Relaxed crystal structures

Ta4SeS (P4mm), relaxed in optB88-vdW:
{"group": "P4mm", "cell": {"a": 3.362, "c": 9.764}, "sites": [["Ta", "1a", 0, 0, 0], ["Ta", "1a", 0, 0, 0.3292], ["Ta", "1b", 0.5, 0.5, 0.156], ["Ta", "1b", 0.5, 0.5, 0.8323], ["Se", "1a", 0, 0, 0.7024], ["S", "1b", 0.5, 0.5, 0.4304]]}

Ti3Se2S4 (P3m1), relaxed in r2SCAN+D4:
{"group": "P3m1", "cell": {"a": 3.456, "c": 17.776}, "sites": [["Ti", "1a", 0, 0, 0], ["Ti", "1a", 0, 0, 0.3209], ["Ti", "1a", 0, 0, 0.6592], ["Se", "1b", "1/3", "2/3", 0.4108], ["Se", "1b", "1/3", "2/3", 0.749], ["S", "1b", "1/3", "2/3", 0.0781], ["S", "1c", "2/3", "1/3", 0.2457], ["S", "1c", "2/3", "1/3", 0.5838], ["S", "1c", "2/3", "1/3", 0.922]]}

TiSeS (P3m1), relaxed in r2SCAN+D4:
{"group": "P3m1", "cell": {"a": 3.481, "c": 5.985}, "sites": [["Ti", "1a", 0, 0, 0], ["Se", "1b", "1/3", "2/3", 0.2652], ["S", "1c", "2/3", "1/3", 0.7781]]}

TiSeS (P21/m), relaxed in r2SCAN+D4:
{"group": "P2_1/m", "cell": {"a": 6.029, "b": 3.48, "c": 6.032, "beta": 90.92}, "sites": [["Ti", "2e", 0.2431, 0.25, 0.0039], ["Se", "2e", 0.5866, 0.25, 0.2546], ["S", "2e", 0.9121, 0.25, 0.7705]]}

SbSe2 (R-3m), relaxed in r2SCAN+D4:
{"group": "R-3m", "cell": {"a": 3.852, "c": 18.425}, "sites": [["Sb", "3a", 0, 0, 0], ["Se", "6c", 0, 0, 0.2429]]}
